Relaxed point defects in PAs3B4 (Pmn21)

Each is one defect in a periodic cell, named by the atoms that it adds and removes. Nearby atoms may have rearranged, and its site needn't be the most stable one. Unless it was free, the lattice is the bulk crystal's, which may come from another functional.

B in place of one As atom (As59B81P20, charge -2), relaxed in r2SCAN:
160
Lattice="13.2822 0 0 6.6411 -5.7506 -11.0081 6.6411 11.5013 -5.504" pbc="T T T"
B 13.284 4.784 -14.532
B 19.922 4.776 -14.529
B 11.556 1.888 -14.421
B 15.003 1.893 -14.421
B 18.208 1.888 -14.42
B 21.644 1.886 -14.422
B 16.602 4.882 -14.426
B 23.245 4.876 -14.418
As 13.281 0.937 -13.753
P 16.604 0.969 -13.759
P 23.24 0.956 -13.757
As 18.255 3.85 -13.763
As 21.586 3.847 -13.758
As 11.624 3.85 -13.761
As 14.946 3.856 -13.76
As 13.317 6.712 -13.796
P 16.57 6.738 -13.807
As 19.917 6.695 -13.761
P 23.25 6.723 -13.766
As 19.928 0.924 -13.749
B 9.954 0.945 -11.771
B 16.603 0.976 -11.774
B 16.594 6.736 -11.81
B 23.243 6.731 -11.78
B 11.676 -1.889 -11.658
B 14.881 -1.884 -11.666
B 18.325 -1.894 -11.659
B 19.934 0.838 -11.661
B 13.281 0.876 -11.664
B 11.681 3.859 -11.675
B 14.881 3.865 -11.675
B 18.324 3.857 -11.676
B 21.522 3.857 -11.671
B 13.284 6.632 -11.694
B 19.921 6.629 -11.671
B 8.237 -2.125 -11.589
As 18.329 -3.852 -11.007
B 8.3 -3.849 -11.01
As 11.563 -3.848 -11.011
As 14.938 -3.844 -11.007
As 9.924 -0.991 -11.006
P 13.278 -0.969 -11.007
P 19.957 -1.025 -11.009
As 16.607 -0.939 -11.001
As 11.616 1.895 -11.009
As 14.939 1.908 -11.008
As 18.278 1.892 -11.008
As 21.581 1.892 -11.007
As 9.962 4.814 -11.003
P 13.281 4.791 -11.017
As 16.605 4.822 -11.013
P 19.923 4.783 -11.011
As 11.63 7.657 -11.012
As 14.937 7.658 -11.015
As 18.261 7.658 -11.015
As 21.579 7.659 -11.005
B 8.366 -3.867 -9.16
B 6.647 -0.987 -9.027
B 13.281 -0.978 -9.024
B 13.282 4.777 -9.031
B 19.922 4.774 -9.024
B 11.554 -3.86 -8.929
B 15.003 -3.862 -8.92
B 18.21 -3.864 -8.925
B 9.955 -0.883 -8.921
B 16.606 -0.876 -8.914
B 8.362 1.885 -8.921
B 11.559 1.887 -8.924
B 15.004 1.89 -8.923
B 18.206 1.887 -8.922
B 9.962 4.875 -8.914
B 16.603 4.879 -8.921
B 8.362 7.646 -8.918
B 11.561 7.647 -8.922
B 15.002 7.643 -8.926
B 18.202 7.647 -8.923
As 8.308 -1.951 -8.295
As 11.613 -1.905 -8.255
As 14.947 -1.903 -8.25
As 18.263 -1.908 -8.253
As 6.642 0.925 -8.255
As 13.282 0.937 -8.252
P 9.961 0.958 -8.261
P 16.604 0.967 -8.257
As 8.305 3.842 -8.253
As 11.62 3.844 -8.253
As 14.946 3.849 -8.255
As 18.256 3.844 -8.253
P 9.962 6.721 -8.256
As 13.282 6.691 -8.251
P 16.602 6.722 -8.258
As 19.922 6.69 -8.25
As 14.946 9.6 -8.254
As 8.305 9.603 -8.242
As 11.612 9.607 -8.247
As 18.267 9.608 -8.248
B 9.962 0.979 -6.274
B 16.599 0.982 -6.276
B 9.96 6.732 -6.269
B 16.605 6.734 -6.272
B 5.036 -1.883 -6.168
B 8.239 -1.892 -6.194
B 11.684 -1.882 -6.169
B 14.881 -1.881 -6.163
B 6.638 0.877 -6.165
B 13.283 0.881 -6.169
B 8.239 3.865 -6.166
B 11.683 3.863 -6.165
B 14.88 3.866 -6.172
B 18.319 3.863 -6.165
B 6.641 6.632 -6.16
B 13.278 6.632 -6.161
B 8.242 9.625 -6.155
B 11.66 9.638 -6.16
B 14.88 9.623 -6.166
B 18.346 9.644 -6.16
P 6.645 -0.969 -5.511
P 13.283 -0.958 -5.496
As 9.956 -0.938 -5.503
As 16.602 -0.928 -5.487
As 4.981 1.904 -5.492
As 8.296 1.905 -5.499
As 11.629 1.903 -5.494
As 14.937 1.909 -5.504
P 6.638 4.787 -5.501
As 9.962 4.818 -5.494
P 13.285 4.786 -5.498
As 16.599 4.817 -5.489
As 8.298 7.666 -5.5
As 11.622 7.672 -5.499
As 14.939 7.662 -5.501
As 18.271 7.672 -5.5
P 13.275 10.545 -5.506
P 6.67 10.596 -5.504
As 9.935 10.628 -5.502
As 16.609 10.575 -5.499
B 6.639 -0.974 -3.523
B 13.288 -0.956 -3.509
B 6.636 4.772 -3.516
B 13.295 4.759 -3.51
B 3.315 -0.854 -3.394
B 9.964 -0.873 -3.412
B 4.899 1.887 -3.4
B 8.362 1.887 -3.411
B 11.58 1.885 -3.405
B 14.998 1.892 -3.437
B 9.965 4.874 -3.406
B 16.586 4.86 -3.398
As 6.631 0.94 -2.741
P 3.286 0.989 -2.704
P 9.971 0.971 -2.747
As 13.312 0.954 -2.693
As 4.971 3.845 -2.737
As 8.304 3.846 -2.745
As 11.622 3.843 -2.739
As 14.941 3.81 -2.697
B 9.984 0.991 -0.761
B 6.616 0.891 -0.652
B 3.119 1.096 -0.687
B 13.481 0.993 -0.575
